Relaxed structures: P4/mmm FeNi(001) on Pm-3m KTaO3(100)

5 cells of FeNi(001) on 2 of KTaO3(100), with [2-10] along [011]; the film is strained by +0.8% and +0.8% in the plane and −0.9% along its normal. The learned potential PET-MAD placed the film on the substrate, for up to three pairs of terminations. DFT then relaxed up to 6 Å on each side of the interface, with the rest of the substrate held and the rest of the film rigid, and the same atoms of each slab alone.

The interface (20 Fe, 10 K, 20 Ni, 30 O and 10 Ta atoms), relaxed in r2SCAN+rVV10:
90
Lattice="3.982 3.982 0 -3.982 3.982 0 0 0 48" pbc="T T F"
K 3.977 3.984 6.854
O -1.988 5.972 6.997
Ta -1.99 5.973 8.778
O -0.054 1.966 8.915
O -2.013 3.926 8.918
O 2.012 4.031 8.921
O 0.053 5.991 8.921
Ta -1.99 1.99 9.193
K -3.981 3.98 11.015
K 0 3.981 10.991
O 1.992 5.971 11.038
O -1.991 5.971 11.085
Ta -1.991 1.991 13.046
O 0 1.991 13.046
Ta 1.991 1.991 13.046
O -1.991 3.982 13.046
O 1.991 3.982 13.046
O 0 5.973 13.046
K 0 0 15.037
O -1.991 1.991 15.037
O 1.991 1.991 15.037
K 0 3.982 15.037
Ta -1.991 1.991 17.028
O 0 1.991 17.028
Ta 1.991 1.991 17.028
O -1.991 3.982 17.028
O 1.991 3.982 17.028
O 0 5.973 17.028
K 0 0 19.019
O -1.991 1.991 19.019
O 1.991 1.991 19.019
K 0 3.982 19.019
Ta -1.991 1.991 21.01
O 0 1.991 21.01
Ta 1.991 1.991 21.01
O -1.991 3.982 21.01
O 1.991 3.982 21.01
O 0 5.973 21.01
K 0 0 23.034
O -1.992 1.992 23.034
O 1.988 1.99 23.018
K 0 3.982 22.989
Ta -1.989 5.973 24.882
O 0.021 1.999 25.038
O -1.987 4.011 25.039
O 1.984 3.953 25.035
O -0.026 5.963 25.033
Ta -1.99 1.992 25.094
K 0.007 3.981 26.666
O 1.975 5.975 27.052
Fe -0.854 1.533 28.7
Fe 0.756 6.467 28.702
Fe 2.387 3.164 28.942
Fe -2.475 4.833 28.922
Fe -0.061 4 29.272
Ni 3.933 3.999 30.62
Ni 1.591 4.832 30.643
Ni 0.738 2.357 30.671
Ni -1.696 3.169 30.65
Ni -0.843 5.637 30.678
Fe -0.841 1.607 32.438
Fe 2.326 3.218 32.429
Fe -0.051 3.997 32.414
Fe -2.433 4.782 32.432
Fe 0.736 6.389 32.441
Ni 0.743 2.406 34.184
Ni -1.646 3.202 34.184
Ni 3.929 3.999 34.184
Ni 1.54 4.795 34.184
Ni -0.849 5.592 34.184
Fe -0.849 1.61 35.936
Fe 2.336 3.202 35.936
Fe -0.053 3.999 35.936
Fe -2.442 4.795 35.936
Fe 0.743 6.388 35.936
Ni 0.743 2.406 37.688
Ni -1.646 3.202 37.688
Ni 3.929 3.999 37.688
Ni 1.54 4.795 37.688
Ni -0.849 5.592 37.688
Fe -0.849 1.61 39.44
Fe 2.336 3.202 39.44
Fe -0.053 3.999 39.44
Fe -2.442 4.795 39.44
Fe 0.743 6.388 39.44
Ni 0.743 2.406 41.191
Ni -1.646 3.202 41.191
Ni 3.929 3.999 41.191
Ni 1.54 4.795 41.191
Ni -0.849 5.592 41.191

The strained slab of P4/mmm FeNi(001) alone (20 Fe and 20 Ni atoms), relaxed in r2SCAN+rVV10:
40
Lattice="3.982 3.982 0 -3.982 3.982 0 0 0 25.6" pbc="T T F"
Fe -0.879 1.614 6.676
Fe 2.306 3.207 6.676
Fe -0.083 4.003 6.676
Fe -2.472 4.799 6.676
Fe 0.713 6.392 6.676
Ni 0.713 2.41 8.409
Ni -1.676 3.207 8.409
Ni 3.899 4.003 8.409
Ni 1.51 4.799 8.409
Ni -0.879 5.596 8.409
Fe -0.879 1.614 10.173
Fe 2.306 3.206 10.173
Fe -0.083 4.003 10.173
Fe -2.472 4.799 10.173
Fe 0.714 6.392 10.173
Ni 0.714 2.41 11.924
Ni -1.676 3.206 11.924
Ni 3.899 4.003 11.924
Ni 1.51 4.799 11.924
Ni -0.879 5.596 11.924
Fe -0.879 1.614 13.676
Fe 2.306 3.206 13.676
Fe -0.083 4.003 13.676
Fe -2.472 4.799 13.676
Fe 0.714 6.392 13.676
Ni 0.714 2.41 15.428
Ni -1.676 3.206 15.428
Ni 3.899 4.003 15.428
Ni 1.51 4.799 15.428
Ni -0.879 5.596 15.428
Fe -0.879 1.614 17.18
Fe 2.306 3.206 17.18
Fe -0.083 4.003 17.18
Fe -2.472 4.799 17.18
Fe 0.714 6.392 17.18
Ni 0.714 2.41 18.931
Ni -1.676 3.206 18.931
Ni 3.899 4.003 18.931
Ni 1.51 4.799 18.931
Ni -0.879 5.596 18.931

The interface (20 Fe, 10 K, 20 Ni, 30 O and 10 Ta atoms), relaxed in r2SCAN+rVV10:
90
Lattice="3.982 3.982 0 -3.982 3.982 0 0 0 48" pbc="T T F"
K 3.977 3.984 6.707
O -1.988 5.972 6.85
Ta -1.99 5.973 8.63
O -0.054 1.966 8.768
O -2.013 3.926 8.771
O 2.012 4.031 8.774
O 0.053 5.991 8.774
Ta -1.99 1.99 9.045
K 0 3.981 10.844
K -3.981 3.98 10.867
O -1.991 5.971 10.938
O 1.992 5.971 10.89
Ta -1.991 1.991 12.899
O 0 1.991 12.899
Ta 1.991 1.991 12.899
O -1.991 3.982 12.899
O 1.991 3.982 12.899
O 0 5.973 12.899
K 0 0 14.89
O -1.991 1.991 14.89
O 1.991 1.991 14.89
K 0 3.982 14.89
Ta -1.991 1.991 16.881
O 0 1.991 16.881
Ta 1.991 1.991 16.881
O -1.991 3.982 16.881
O 1.991 3.982 16.881
O 0 5.973 16.881
K 0 0 18.872
O -1.991 1.991 18.872
O 1.991 1.991 18.872
K 0 3.982 18.872
Ta -1.991 1.991 20.863
O 0 1.991 20.863
Ta 1.991 1.991 20.863
O -1.991 3.982 20.863
O 1.991 3.982 20.863
O 0 5.973 20.863
O -1.99 1.992 22.847
K 0.002 0.001 22.904
K 0.002 3.983 22.867
O -1.989 5.974 22.862
Ta -1.988 5.975 24.712
O 0.045 2.006 24.927
O 1.979 3.942 24.927
O -1.971 4.025 24.925
O -0.038 5.961 24.929
Ta -1.989 1.993 25.049
K 0.004 3.983 26.704
O -1.984 1.997 26.881
Ni -1.97 2.01 28.839
Ni 0.467 1.202 29.076
Ni -0.416 6.811 29.075
Ni 1.244 3.553 29.172
Ni -1.194 4.46 29.174
Fe -0.418 2.785 30.741
Fe -2.77 3.566 30.746
Fe 2.821 4.446 30.746
Fe 0.468 5.227 30.743
Fe 2.016 2.016 30.814
Ni 0.421 1.216 32.522
Ni -1.965 2.015 32.536
Ni 1.215 3.614 32.511
Ni -1.164 4.399 32.511
Ni -0.37 6.797 32.522
Fe -0.373 2.812 34.265
Fe -2.762 3.608 34.265
Fe 2.813 4.405 34.265
Fe 0.424 5.201 34.265
Fe -1.966 5.998 34.265
Ni 0.424 1.219 36.017
Ni -1.966 2.015 36.017
Ni 1.22 3.608 36.017
Ni -1.169 4.405 36.017
Ni -0.373 6.794 36.017
Fe -0.373 2.812 37.769
Fe -2.762 3.608 37.769
Fe 2.813 4.405 37.769
Fe 0.424 5.201 37.769
Fe -1.966 5.998 37.769
Ni 0.424 1.219 39.521
Ni -1.966 2.015 39.521
Ni 1.22 3.608 39.521
Ni -1.169 4.405 39.521
Ni -0.373 6.794 39.521
Fe -0.373 2.812 41.273
Fe -2.762 3.608 41.273
Fe 2.813 4.405 41.273
Fe 0.424 5.201 41.273
Fe -1.966 5.998 41.273

The strained slab of P4/mmm FeNi(001) alone (20 Fe and 20 Ni atoms), relaxed in r2SCAN+rVV10:
40
Lattice="3.982 3.982 0 -3.982 3.982 0 0 0 25.6" pbc="T T F"
Ni 0.425 1.22 6.729
Ni -1.964 2.016 6.729
Ni 1.221 3.609 6.729
Ni -1.168 4.405 6.729
Ni -0.372 6.794 6.729
Fe -0.372 2.813 8.405
Fe -2.761 3.609 8.405
Fe 2.814 4.405 8.405
Fe 0.425 5.202 8.405
Fe -1.964 5.998 8.405
Ni 0.425 1.22 10.175
Ni -1.964 2.016 10.175
Ni 1.221 3.609 10.175
Ni -1.168 4.405 10.175
Ni -0.372 6.795 10.175
Fe -0.372 2.812 11.924
Fe -2.761 3.609 11.924
Fe 2.814 4.405 11.924
Fe 0.425 5.202 11.924
Fe -1.964 5.998 11.924
Ni 0.425 1.22 13.676
Ni -1.964 2.016 13.676
Ni 1.221 3.609 13.676
Ni -1.168 4.405 13.676
Ni -0.372 6.795 13.676
Fe -0.372 2.812 15.428
Fe -2.761 3.609 15.428
Fe 2.814 4.405 15.428
Fe 0.425 5.202 15.428
Fe -1.964 5.998 15.428
Ni 0.425 1.22 17.18
Ni -1.964 2.016 17.18
Ni 1.221 3.609 17.18
Ni -1.168 4.405 17.18
Ni -0.372 6.795 17.18
Fe -0.372 2.812 18.931
Fe -2.761 3.609 18.931
Fe 2.814 4.405 18.931
Fe 0.425 5.202 18.931
Fe -1.964 5.998 18.931
